Relaxed structures from a DFT study of Nb on Si's site in SiO2 (P3221)

They can include metastable forms and reference structures, such as a clean host or a free molecule. Learned potentials proposed many of the starting structures, and made any amorphous part.

A periodic cell (NbO96Si47, net moment 1 μB), relaxed in HSE06:
144
Lattice="-12.2981 4.2602 0 -2.4596 -12.7805 0 7.3788 4.2602 10.8321" pbc="T T T"
Si -6.062 -10.516 0.017
Si -3.633 -6.257 0.017
Si -11.027 -2.018 0.008
Si -8.507 2.254 0.006
Si -1.17 -1.94 0.072
O -4.622 -2.039 0.386
O -4.582 -10.248 0.591
O -11.916 -6.006 0.603
O -7.069 -6.038 0.613
O -2.186 -5.99 0.669
O -9.572 -1.764 0.652
O -7.05 2.488 0.657
O -12.006 2.55 0.699
O -2.075 -10.923 1.11
O -9.504 -6.795 1.142
O -7.101 -2.516 1.125
O -4.628 -6.774 1.177
O -12.031 -2.503 1.172
O -2.179 -2.442 1.231
O -9.536 1.774 1.152
O -4.565 1.777 1.223
Si -3.547 -10.768 1.718
Si -3.727 -2.358 1.681
Si -10.953 -6.524 1.79
Si -6.094 -6.54 1.796
Si -1.181 -6.503 1.822
Si -8.543 -2.253 1.794
Si -10.98 2.016 1.821
Si -6.047 2.007 1.827
O -1.536 0.561 2.252
O -6.62 -7.916 2.441
O -4.151 -3.731 2.409
O -6.554 0.613 2.443
O -11.497 -7.889 2.451
O -1.717 -7.879 2.46
O -9.04 -3.628 2.463
O -11.508 0.631 2.45
O -3.939 -1.125 2.691
O -3.533 -9.71 2.943
O -10.89 -5.402 2.947
O -8.44 -1.125 2.941
O -6.053 -5.43 2.965
O -1.086 -5.383 2.978
O 1.416 -1.146 2.993
O -6.004 3.117 2.997
Si -7.548 -8.497 3.625
Si -2.631 -8.549 3.607
Si -9.984 -4.251 3.611
Si -5.086 -4.309 3.593
Si -0.146 -4.243 3.613
Si -7.485 -0.01 3.599
Nb -2.73 -0.002 3.619
Si -9.954 4.263 3.624
O -8.491 -7.345 4.237
O -5.998 -3.153 4.241
O -10.928 -3.108 4.238
O -8.394 1.149 4.246
O -3.59 -7.445 4.277
O -1.079 -3.093 4.252
O 1.405 1.134 4.271
O -3.909 1.117 4.588
O -1.679 -9.157 4.756
O -9.078 -4.863 4.796
O -4.16 -4.936 4.753
O 0.79 -4.87 4.77
O -6.571 -0.656 4.758
O -9.03 3.632 4.787
O -4.154 3.728 4.818
O -1.498 -0.569 4.952
Si -8.563 -6.253 5.423
Si -3.656 -6.31 5.421
Si 1.303 -6.258 5.407
Si -6.054 -2.035 5.4
Si -8.472 2.258 5.411
Si 1.298 2.255 5.423
Si -1.072 -2.031 5.474
Si -3.705 2.376 5.567
O -4.577 -1.814 6.019
O -2.161 2.503 6.015
O -7.02 2.556 6.043
O -2.201 -6.053 6.061
O -7.114 -6.013 6.082
O 0.413 -1.919 6.061
O -9.54 -1.775 6.062
O 2.738 2.515 6.091
O -4.668 -6.792 6.583
O 0.283 -6.759 6.55
O 2.874 -2.565 6.589
O -7.064 -2.508 6.567
O -2.109 -2.531 6.607
O 0.279 1.759 6.569
O -7.109 6.006 6.572
O -4.581 2.069 6.878
Si -6.114 -6.522 7.24
Si -1.168 -6.528 7.204
Si 1.41 -2.381 7.228
Si -8.517 -2.25 7.218
Si -3.582 -2.285 7.207
Si -1.179 2.007 7.2
Si 3.748 2.008 7.241
Si -6.123 2.135 7.316
O -4.101 -3.667 7.845
O -1.672 -7.909 7.855
O 3.258 -7.871 7.9
O 0.884 -3.751 7.886
O -1.712 0.645 7.867
O 3.213 0.64 7.897
O -6.609 0.707 7.861
O -4.215 4.904 7.904
O -1.124 3.146 8.342
O -5.993 -5.397 8.391
O -1.085 -5.407 8.362
O 3.875 -5.374 8.359
O 1.435 -1.251 8.367
O -3.549 -1.147 8.35
O 3.856 3.136 8.385
O -6.204 3.239 8.487
Si 2.312 -8.5 9.044
Si -5.032 -4.269 9.016
Si -0.133 -4.29 9.018
Si -7.504 0.03 9.016
Si -2.627 -0.008 9.021
Si 2.273 -0.047 9.013
Si -0.155 4.246 9.002
Si -5.14 4.298 9.082
O -5.941 -3.101 9.643
O -1.056 -3.114 9.615
O 1.192 1.009 9.578
O 1.354 -7.374 9.687
O 3.842 -3.13 9.705
O -3.567 1.104 9.703
O -1.054 5.386 9.69
O -6.015 5.459 9.756
O -6.504 -0.583 10.12
O 0.78 3.563 10.122
O -4.097 -4.891 10.175
O 0.739 -4.893 10.23
O -1.683 -0.644 10.165
O 3.198 -0.627 10.204
O -4.182 3.61 10.181
O 5.692 3.683 10.226
Si 1.232 2.144 10.723
Si -5.988 -1.956 10.776
Si -1.143 -2.02 10.798

A periodic cell (NbO96Si47, charge +1), relaxed in HSE06:
144
Lattice="-12.2981 4.2602 0 -2.4596 -12.7805 0 7.3788 4.2602 10.8321" pbc="T T T"
Si -3.608 -6.268 0.028
Si -8.498 -6.233 0
Si -1.201 -1.991 0.028
O -4.688 -10.293 0.506
O -11.826 -5.965 0.564
O -7.026 -6.012 0.611
O -9.555 -1.757 0.647
O -4.646 -1.76 0.648
O -7.103 2.474 0.635
O -2.152 -6.022 0.667
O -12.051 2.538 0.676
O -1.902 -11.089 1.083
O -7.1 -2.496 1.14
O -9.575 1.78 1.139
O -4.641 1.761 1.119
O -4.597 -6.772 1.2
O -9.444 -6.749 1.206
O -11.998 -2.525 1.158
O -2.203 -2.486 1.194
Nb -3.557 -10.881 1.805
Si -10.913 -6.491 1.801
Si -6.07 -6.528 1.805
Si -1.136 -6.506 1.817
Si -3.68 -2.315 1.809
Si -8.542 -2.245 1.805
Si -11.013 2.035 1.805
Si -6.096 1.991 1.793
O -11.503 -7.856 2.417
O -6.595 -7.925 2.411
O -4.191 -3.716 2.404
O -1.663 -7.881 2.492
O -9.047 -3.62 2.47
O 0.787 -3.598 2.472
O -1.746 0.364 2.527
O -6.572 0.607 2.451
O 1.368 -1.075 2.935
O -6.008 3.113 2.943
O -10.911 -5.377 2.962
O -6.039 -5.442 2.998
O -1.051 -5.392 2.975
O -3.68 -1.262 3.046
O -8.459 -1.124 2.962
O -3.498 -9.607 3.103
Si -7.527 -8.53 3.582
Si -5.11 -4.278 3.609
Si -0.124 -4.251 3.628
Si -9.973 -4.247 3.628
Si -7.516 0.003 3.615
Si -9.973 4.304 3.582
Si -2.539 -8.419 3.723
Si -2.758 -0.154 3.729
O -8.449 -7.389 4.236
O -6.022 -3.111 4.236
O -3.597 1.107 4.248
O -8.439 1.164 4.24
O 1.373 1.204 4.198
O -3.534 -7.323 4.304
O -10.91 -3.12 4.291
O -1.075 -3.127 4.281
O -4.118 3.616 4.725
O -9.064 3.666 4.748
O -1.622 -9.091 4.85
O -9.05 -4.896 4.779
O 0.82 -4.871 4.777
O -4.168 -4.845 4.79
O -6.586 -0.619 4.78
O -1.789 -0.681 4.881
Si -8.525 -6.281 5.404
Si 1.316 -6.251 5.441
Si -6.064 -2.006 5.412
Si -3.638 2.246 5.41
Si -8.536 2.284 5.396
Si 1.322 2.259 5.429
Si -3.631 -6.198 5.462
Si -1.154 -2.043 5.466
O -2.167 2.449 6.025
O -7.073 -6.039 6.052
O -2.162 -5.968 6.064
O -9.535 -1.761 6.106
O -4.596 -1.785 6.053
O 0.303 -1.723 6.056
O 2.776 2.446 6.072
O -7.091 2.535 6.057
O 2.755 -2.485 6.549
O 0.288 1.732 6.543
O -4.618 -6.729 6.617
O 0.288 -6.728 6.588
O -2.124 -2.563 6.635
O -7.063 -2.502 6.579
O -4.641 1.787 6.578
O -7.06 5.978 6.562
Si -6.09 -6.516 7.235
Si -1.171 -6.493 7.221
Si -8.509 -2.265 7.241
Si -3.597 -2.29 7.221
Si 1.309 -2.244 7.207
Si -6.096 2.037 7.222
Si -1.163 1.976 7.201
Si 3.793 1.951 7.222
O -4.097 -3.703 7.807
O 0.757 -3.625 7.825
O -1.696 -7.874 7.854
O -9.023 -3.644 7.899
O -1.682 0.605 7.863
O 3.273 0.582 7.881
O -6.605 0.652 7.866
O -4.146 4.892 7.892
O -1.087 3.116 8.336
O -6.038 -5.384 8.385
O -1.13 -5.372 8.378
O 3.881 -5.419 8.416
O -3.536 -1.173 8.39
O 1.387 -1.154 8.389
O -6.03 3.149 8.385
O 3.873 3.078 8.373
Si 2.302 -8.535 9.014
Si -5.032 -4.282 8.976
Si -0.196 -4.214 8.98
Si -7.506 0.012 9.033
Si -2.61 -0.011 9.03
Si 2.323 -0.018 9.038
Si -5.089 4.275 9.046
Si -0.165 4.255 9.001
O 1.305 -7.4 9.593
O -5.895 -3.051 9.561
O -1.1 -3.072 9.651
O 3.845 -3.147 9.718
O -3.551 1.134 9.662
O 1.386 1.129 9.663
O -6.021 5.423 9.695
O -1.111 5.375 9.665
O 0.729 -4.861 10.137
O -4.133 -4.893 10.161
O -6.542 -0.594 10.196
O -1.674 -0.6 10.206
O 3.244 -0.639 10.207
O -4.168 3.63 10.201
O 0.777 3.628 10.15
O 5.65 3.674 10.245
Si 1.182 -6.27 10.719
Si -5.867 -1.95 10.714
Si -3.624 2.25 10.827
Si 1.285 2.253 10.814
Si -1.176 6.502 10.814

A periodic cell (NbO96Si47, charge -2, net moment 1 μB), relaxed in HSE06:
144
Lattice="-12.2981 4.2602 0 -2.4596 -12.7805 0 7.3788 4.2602 10.8321" pbc="T T T"
Si -6.153 -10.521 0.014
Si -8.413 -6.248 0.013
Si -10.993 -2.038 0.01
Si -1.136 -2.018 0.003
Nb -13.567 -6.495 0.481
O -11.538 -6.18 0.546
O -6.875 -6.039 0.476
O -2.106 -6.035 0.622
O -9.538 -1.763 0.645
O -4.615 -1.766 0.635
O -12 2.471 0.671
O -7.149 2.543 0.68
O -4.846 -10.122 0.805
O -2.168 -2.525 1.138
O -4.756 1.63 1.05
O -9.574 1.662 1.091
O -4.515 -6.728 1.227
O -11.97 -2.52 1.194
O -7.075 -2.441 1.176
O -9.153 -6.708 1.358
Si -3.575 -10.754 1.662
Si -10.714 -6.599 1.835
Si -1.145 -6.569 1.805
Si -6.013 -6.497 1.765
Si -3.608 -2.253 1.798
Si -8.537 -2.233 1.818
Si -10.982 1.958 1.819
Si -6.125 1.994 1.792
O -13.303 -7.532 1.995
O -1.655 -7.963 2.427
O -6.568 -7.844 2.437
O -11.542 0.558 2.409
O -1.726 0.644 2.381
O -9.007 -3.617 2.474
O -4.122 -3.629 2.46
O -6.663 0.635 2.459
O -11.048 -7.965 2.622
O -6.036 -5.34 2.897
O -3.552 -1.136 2.949
O -5.914 3.103 2.935
O -3.541 -9.732 3.003
O -1.093 -5.458 2.981
O -10.832 -5.415 2.972
O 1.49 -1.267 3.007
O -8.507 -1.121 2.981
Si -10.034 4.423 3.354
Si -2.612 -8.584 3.589
Si -7.486 -8.51 3.583
Si -9.933 -4.275 3.624
Si -0.152 -4.298 3.594
Si -5.084 -4.247 3.595
Si -7.585 0.031 3.631
Si -2.6 0.026 3.558
O -3.531 -7.388 4.176
O -1.076 -3.152 4.244
O -8.434 -7.412 4.274
O -10.864 -3.141 4.296
O -5.987 -3.095 4.259
O -3.56 1.115 4.265
O -8.517 1.158 4.261
O 1.42 1.121 4.398
O -1.692 -0.644 4.722
O -4.079 3.646 4.732
O -9.152 3.695 4.695
O -1.673 -9.117 4.793
O -8.976 -4.883 4.776
O -4.191 -4.926 4.754
O 0.794 -4.906 4.751
O -6.632 -0.608 4.767
Si -8.638 2.363 5.348
Si -8.523 -6.287 5.417
Si -3.633 -6.311 5.358
Si 1.318 -6.266 5.431
Si -6.097 -1.975 5.42
Si -1.205 -2.02 5.39
Si -3.642 2.249 5.403
Si 1.313 2.281 5.453
O -2.188 -6.042 6.011
O -7.067 -6.079 6.068
O 0.198 -1.757 6.119
O -9.558 -1.732 6.125
O -4.666 -1.708 6.096
O -7.179 2.527 6.057
O -2.21 2.458 6.106
O 2.741 2.598 6.142
O -4.618 -6.869 6.507
O -2.25 -2.558 6.5
O 2.688 -2.469 6.525
O -4.71 1.797 6.523
O 0.278 -6.743 6.567
O -7.106 -2.499 6.556
O 0.291 1.827 6.627
O -7.095 6.036 6.569
Si -6.051 -6.615 7.195
Si -1.187 -6.507 7.184
Si -3.658 -2.266 7.229
Si 1.269 -2.24 7.217
Si -6.164 2.01 7.191
Si -1.171 2.007 7.249
Si 3.761 2.029 7.241
Si -8.527 -2.24 7.264
O -1.677 -7.888 7.847
O -4.129 4.79 7.837
O -9.037 -3.644 7.865
O -4.233 -3.618 7.874
O 0.764 -3.621 7.886
O -6.623 0.629 7.873
O -1.641 0.625 7.921
O 3.243 0.65 7.892
O -1.158 -5.35 8.306
O -5.94 -5.532 8.361
O 3.868 -5.403 8.428
O -3.472 -1.159 8.377
O 1.379 -1.125 8.381
O -6.06 3.123 8.365
O -1.119 3.149 8.393
O 3.869 3.123 8.422
Si 2.351 -8.513 9.046
Si -5.152 -4.292 9.034
Si -0.215 -4.244 9.003
Si 2.32 -0.003 9.04
Si -5.08 4.219 9.011
Si -0.144 4.268 9.009
Si -7.49 -0.002 9.101
Si -2.567 -0.035 9.07
O 1.44 -7.354 9.676
O -6.224 -3.313 9.672
O -1.126 -3.094 9.666
O 3.812 -3.1 9.658
O -3.522 1.094 9.701
O 1.37 1.118 9.703
O -5.968 5.392 9.663
O -1.05 5.419 9.651
O 0.803 3.631 10.148
O -4.165 -4.893 10.169
O 0.645 -4.92 10.172
O -1.599 -0.613 10.223
O 3.266 -0.617 10.197
O -4.159 3.577 10.169
O 5.728 3.62 10.194
O -6.591 -0.555 10.284
Si 3.803 -2.003 10.83
Si 1.308 2.266 10.83
Si -1.191 6.522 10.821

A periodic cell (NbO96Si47, charge -1, net moment 2 μB), relaxed in HSE06:
144
Lattice="-12.2981 4.2602 0 -2.4596 -12.7805 0 7.3788 4.2602 10.8321" pbc="T T T"
Si -8.666 -6.194 0.039
Si -11.025 -1.993 0
Si -6.126 -2.048 0.012
Si -5.986 -10.555 0.085
O -7.112 -6.092 0.52
O -4.479 -10.518 0.649
O -11.931 -5.915 0.608
O -7.027 2.418 0.622
O -2.195 -6.01 0.664
O -9.586 -1.755 0.677
O -4.668 -1.8 0.651
O -11.994 2.479 0.651
O -4.654 -6.759 1.142
O -12.04 -2.515 1.142
O -2.177 -2.498 1.137
O -9.511 1.739 1.148
O -2.009 -11.074 1.194
O -7.14 -2.519 1.18
O -4.545 1.662 1.221
O -9.491 -6.472 1.411
Si -6.137 -6.517 1.728
Si -3.482 -10.917 1.824
Si -1.181 -6.506 1.814
Si -8.587 -2.25 1.841
Si -3.628 -2.262 1.791
Si -10.959 2.004 1.799
Si -6.017 1.955 1.796
Si -11.021 -6.376 1.859
O -11.553 -7.797 2.385
O -6.622 -7.851 2.479
O -1.707 -7.873 2.479
O -9.161 -3.58 2.538
O -4.121 -3.64 2.453
O 0.804 -3.612 2.479
O -1.522 0.495 2.51
O -6.548 0.587 2.458
O -6.082 -5.333 2.835
O -3.478 -9.767 2.947
O -1.075 -5.366 2.946
O -3.54 -1.128 2.933
O 1.44 -1.121 2.941
O -5.983 3.106 2.932
O -8.463 -1.115 2.98
O -11.103 -5.299 3.059
Si -2.633 -8.572 3.6
Si -7.538 -8.527 3.61
Si -5.102 -4.285 3.557
Si -0.144 -4.242 3.623
Si -7.49 -0.007 3.618
Si -2.582 -0.027 3.609
Si -9.938 4.3 3.569
Si -10.082 -4.225 3.697
O -3.699 -7.522 4.193
O -3.502 1.159 4.195
O -8.491 -7.43 4.302
O -5.988 -3.142 4.264
O -1.085 -3.109 4.275
O 1.411 1.115 4.298
O -8.392 1.162 4.253
O -10.994 -3.121 4.416
O -8.879 3.71 4.63
O -4.191 -4.993 4.679
O -1.693 -9.162 4.77
O -9.107 -4.922 4.778
O 0.78 -4.872 4.775
O -6.561 -0.644 4.774
O -1.744 -0.64 4.832
O -4.134 3.621 4.76
Si -3.68 -6.373 5.325
Si -8.412 2.348 5.344
Si -8.57 -6.287 5.434
Si -6.046 -2.025 5.426
Si -1.13 -1.992 5.443
Si -3.587 2.246 5.385
Si 1.304 2.257 5.434
Si 1.242 -6.213 5.531
O -2.175 -6.24 5.848
O 0.347 -1.669 5.986
O -6.952 2.531 5.997
O -2.134 2.486 6.03
O -7.115 -6.024 6.075
O -4.589 -1.796 6.073
O -9.567 -1.746 6.112
O 2.748 2.529 6.089
O -4.65 -6.784 6.546
O 2.875 -2.266 6.521
O -7.085 -2.506 6.562
O -2.101 -2.492 6.634
O -4.563 1.724 6.564
O 0.301 1.747 6.591
O -7.106 6.008 6.606
O 0.231 -6.636 6.709
Si 1.379 -2.228 7.112
Si -1.324 -6.563 7.197
Si -6.083 -6.508 7.218
Si -8.53 -2.255 7.231
Si -6.018 1.999 7.201
Si -1.165 1.971 7.216
Si -3.574 -2.26 7.253
Si 3.742 2.019 7.252
O 0.988 -3.693 7.544
O -1.727 -8.033 7.777
O -1.697 0.592 7.844
O -9.043 -3.635 7.883
O -4.11 -3.646 7.855
O -6.579 0.638 7.855
O 3.196 0.651 7.889
O -4.126 4.897 7.884
O -1.628 -5.478 8.301
O 1.366 -1.17 8.349
O -5.98 -5.383 8.365
O 3.877 -5.402 8.386
O -3.559 -1.119 8.395
O -5.964 3.116 8.364
O -1.136 3.06 8.403
O 3.839 3.137 8.406
Si 2.313 -8.498 9.046
Si -5.01 -4.275 9.026
Nb -0.187 -4.259 9.021
Si -7.5 0.004 9.025
Si -2.627 0.028 9.04
Si 2.27 -0.03 9.022
Si -0.166 4.203 8.997
Si -5.065 4.271 9.032
O -3.575 1.199 9.627
O 1.378 -7.362 9.686
O -5.923 -3.115 9.676
O 3.864 -3.123 9.672
O 1.318 1.074 9.707
O -1.089 5.337 9.667
O -6.013 5.408 9.661
O -1.605 -3.053 9.807
O -4.125 -4.933 10.193
O -6.583 -0.632 10.191
O 3.231 -0.637 10.167
O 0.766 3.584 10.164
O 5.718 3.646 10.193
O -4.161 3.666 10.22
O -1.714 -0.483 10.262
O 0.992 -4.83 10.495
Si -6.002 -1.993 10.825
Si 3.743 -2.009 10.828
Si 6.227 2.26 10.83
Si -1.113 6.473 10.81

A periodic cell (NbO96Si47, charge +1), relaxed in HSE06:
144
Lattice="-12.2981 4.2602 0 -2.4596 -12.7805 0 7.3788 4.2602 10.8321" pbc="T T T"
Si -6.078 -10.499 0.001
Si -3.625 -6.262 0.01
Si -1.158 -1.98 0.03
Si -8.506 2.26 0.017
O -4.626 -1.938 0.507
O -4.599 -10.199 0.58
O -11.946 -6.006 0.621
O -7.078 -6.019 0.613
O -9.558 -1.763 0.641
O -2.177 -6.008 0.665
O -12.011 2.521 0.685
O -7.048 2.494 0.672
O -2.111 -10.939 1.13
O -9.518 -6.773 1.141
O -12.014 -2.518 1.145
O -7.099 -2.526 1.129
O -4.635 -6.769 1.163
O -2.16 -2.505 1.201
O -9.529 1.788 1.172
O -4.556 1.772 1.223
Si -3.565 -10.661 1.71
Si -3.685 -2.453 1.687
Si -10.965 -6.519 1.798
Si -6.1 -6.537 1.784
Si -1.158 -6.522 1.803
Si -8.543 -2.258 1.792
Si -10.982 2.015 1.82
Si -6.041 2.011 1.834
O -1.658 0.691 2.316
O -11.509 -7.891 2.446
O -6.63 -7.921 2.415
O -4.155 -3.806 2.389
O -1.689 -7.896 2.452
O -9.056 -3.625 2.46
O -11.497 0.632 2.463
O -6.52 0.609 2.459
O -3.775 -1.301 2.872
O -8.43 -1.126 2.936
O -3.549 -9.652 2.956
O -6.062 -5.456 2.984
O -10.898 -5.407 2.963
O -1.058 -5.409 2.966
O 1.37 -1.123 2.977
O -5.984 3.108 3.018
Si -7.561 -8.463 3.611
Si -2.608 -8.512 3.62
Si -5.099 -4.332 3.603
Si -0.118 -4.282 3.612
Si -9.99 -4.249 3.615
Si -7.484 -0.01 3.598
Nb -2.737 -0.003 3.61
Si -9.974 4.269 3.613
O -8.507 -7.316 4.215
O -10.945 -3.119 4.247
O -5.982 -3.138 4.218
O -8.399 1.145 4.238
O -3.565 -7.401 4.273
O -1.08 -3.156 4.27
O 1.383 1.142 4.263
O -3.75 1.304 4.363
O -1.68 -9.147 4.77
O -4.162 -4.912 4.775
O 0.812 -4.882 4.782
O -9.066 -4.84 4.799
O -6.552 -0.647 4.753
O -9.057 3.627 4.772
O -4.158 3.808 4.833
O -1.646 -0.706 4.888
Si -3.639 -6.285 5.434
Si 1.309 -6.276 5.422
Si -8.555 -6.234 5.417
Si -6.053 -2.036 5.396
Si -8.502 2.255 5.401
Si 1.302 2.26 5.423
Si -1.099 -2.133 5.505
Si -3.676 2.463 5.542
O -4.569 -1.796 6.008
O -2.158 2.54 6.042
O -7.099 -6.018 6.071
O -2.181 -6.032 6.064
O 0.356 -1.86 6.086
O -9.528 -1.806 6.064
O -7.058 2.548 6.051
O 2.74 2.509 6.091
O -4.647 -6.78 6.592
O 0.29 -6.757 6.576
O -2.14 -2.581 6.633
O 2.822 -2.561 6.564
O -7.052 -2.514 6.566
O 0.271 1.754 6.557
O -7.096 6.023 6.568
O -4.612 1.937 6.722
Si -6.104 -6.529 7.233
Si -1.166 -6.524 7.217
Si -8.508 -2.271 7.223
Si -3.617 -2.295 7.224
Si 1.381 -2.347 7.237
Si -1.167 2.015 7.221
Si 3.76 2.01 7.236
Si -6.122 2.082 7.274
O -4.164 -3.665 7.848
O -1.721 0.634 7.831
O -6.605 0.666 7.848
O -1.682 -7.905 7.861
O 0.84 -3.716 7.88
O -9.016 -3.634 7.913
O 3.243 0.63 7.886
O -4.182 4.868 7.866
O -6.013 -5.428 8.41
O -1.102 -5.402 8.374
O 3.867 -5.391 8.361
O 1.437 -1.219 8.375
O -3.555 -1.148 8.353
O -1.101 3.127 8.38
O 3.853 3.133 8.391
O -6.119 3.179 8.45
Si 2.316 -8.508 9.048
Si -5.064 -4.288 9.033
Si -0.162 -4.27 9.02
Si -7.513 0.016 9.012
Si -2.629 -0.001 9.008
Si 2.306 -0.032 9.016
Si -0.145 4.254 9.024
Si -5.105 4.278 9.052
O -1.082 -3.096 9.62
O 1.275 1.058 9.605
O 1.371 -7.366 9.686
O -5.978 -3.13 9.676
O 3.844 -3.126 9.687
O -3.559 1.136 9.66
O -6.006 5.443 9.696
O -1.056 5.386 9.707
O -6.534 -0.601 10.136
O -4.101 -4.891 10.178
O 0.718 -4.879 10.224
O -1.687 -0.62 10.16
O 3.232 -0.615 10.205
O -4.162 3.633 10.187
O 0.8 3.593 10.152
O 5.67 3.66 10.249
Si -6.01 -1.97 10.791
Si -1.156 -1.998 10.801
Si 1.251 2.179 10.759
Si -3.631 2.251 10.823

A periodic cell (NbO96Si47, net moment 1 μB), relaxed in HSE06:
144
Lattice="-12.2981 4.2602 0 -2.4596 -12.7805 0 7.3788 4.2602 10.8321" pbc="T T T"
Si -3.622 -6.266 0.007
Si -6.116 -2.051 0.005
Si -11.023 -1.993 0.008
Si -5.992 -10.552 0.058
Si -8.625 -6.146 0.15
O -4.507 -10.439 0.645
O -11.94 -5.965 0.628
O -7.082 -6.019 0.598
O -4.661 -1.794 0.645
O -7.037 2.445 0.603
O -12.001 2.484 0.647
O -2.182 -6.006 0.675
O -9.575 -1.754 0.666
O -2.178 -2.5 1.134
O -2.046 -11.086 1.173
O -4.641 -6.762 1.153
O -12.029 -2.515 1.156
O -7.128 -2.532 1.167
O -4.569 1.728 1.191
O -9.524 1.753 1.152
O -9.501 -6.452 1.461
Si -3.51 -10.902 1.812
Si -6.099 -6.514 1.784
Si -1.172 -6.513 1.825
Si -8.574 -2.262 1.825
Si -3.629 -2.269 1.788
Si -10.978 2.009 1.802
Si -6.043 1.974 1.791
Si -11.043 -6.387 1.899
O -11.529 -7.815 2.445
O -4.132 -3.65 2.439
O -6.562 0.592 2.429
O -6.632 -7.876 2.451
O -1.708 -7.881 2.482
O -9.135 -3.617 2.488
O 0.798 -3.611 2.484
O -1.577 0.508 2.469
O -6.045 -5.375 2.925
O -3.546 -1.148 2.946
O 1.415 -1.115 2.943
O -6.01 3.112 2.934
O -3.484 -9.772 2.951
O -1.063 -5.385 2.968
O -8.454 -1.138 2.975
O -11.123 -5.283 3.071
Si -2.647 -8.569 3.597
Si -7.546 -8.529 3.605
Si -5.075 -4.276 3.585
Si -0.148 -4.241 3.629
Si -7.493 -0.01 3.6
Si -2.593 -0.03 3.602
Si -9.965 4.29 3.6
Si -10.06 -4.223 3.666
O -3.729 -7.513 4.162
O -3.517 1.145 4.199
O -8.402 1.158 4.227
O -8.487 -7.417 4.287
O -10.934 -3.062 4.34
O -5.974 -3.135 4.274
O -1.106 -3.114 4.271
O 1.382 1.129 4.289
O -4.141 -4.959 4.706
O -4.143 3.616 4.749
O -8.964 3.676 4.704
O -1.722 -9.148 4.788
O -9.101 -4.911 4.765
O 0.772 -4.838 4.81
O -6.558 -0.631 4.759
O -1.72 -0.633 4.813
Si -3.688 -6.378 5.307
Si -8.568 -6.279 5.424
Si -6.048 -2.007 5.422
Si -1.143 -1.996 5.433
Si -3.603 2.24 5.382
Si -8.448 2.303 5.36
Si 1.286 2.263 5.433
Si 1.289 -6.201 5.487
O -2.163 -6.301 5.801
O 0.337 -1.728 6.007
O -6.997 2.513 6.019
O -2.15 2.481 6.029
O -7.113 -6.025 6.068
O -4.591 -1.773 6.073
O -9.547 -1.712 6.115
O 2.733 2.531 6.086
O -4.642 -6.777 6.541
O 2.844 -2.403 6.526
O 0.28 -6.704 6.646
O -7.077 -2.487 6.568
O -2.106 -2.483 6.639
O -4.585 1.725 6.558
O 0.291 1.746 6.594
O -7.112 6.016 6.588
Si -1.268 -6.618 7.097
Si 1.372 -2.248 7.134
Si -6.084 -6.514 7.21
Si -3.588 -2.254 7.243
Si -8.521 -2.245 7.237
Si -6.035 1.996 7.206
Si -1.175 1.98 7.212
Si 3.737 2.017 7.238
O 0.923 -3.7 7.668
O -1.693 -7.99 7.825
O -9.048 -3.63 7.867
O -4.095 -3.648 7.859
O -6.579 0.631 7.867
O -1.701 0.603 7.857
O 3.202 0.64 7.876
O -4.122 4.892 7.879
O -1.48 -5.384 8.105
O -5.981 -5.386 8.357
O 3.874 -5.406 8.408
O 1.386 -1.19 8.359
O -3.545 -1.144 8.413
O -5.972 3.118 8.363
O -1.134 3.09 8.381
O 3.832 3.136 8.395
Si 2.313 -8.504 9.029
Si -5.026 -4.271 9.015
Nb -0.271 -4.262 9.034
Si -7.495 0.002 9.04
Si -2.629 0.023 9.041
Si 2.288 -0.029 9.023
Si -0.167 4.211 9.009
Si -5.065 4.269 9.027
O 1.38 -7.354 9.669
O -5.934 -3.112 9.662
O 3.864 -3.127 9.687
O 1.328 1.075 9.693
O -3.573 1.174 9.653
O -6.009 5.412 9.654
O -1.079 5.366 9.657
O -1.45 -3.143 10.002
O -4.112 -4.917 10.174
O -6.571 -0.629 10.203
O 3.24 -0.637 10.172
O -1.696 -0.533 10.234
O 0.759 3.583 10.168
O 5.708 3.649 10.187
O -4.159 3.657 10.213
O 0.96 -4.83 10.367
Si -6.014 -2.003 10.827
Si 6.221 2.261 10.824
Si -1.136 6.484 10.817
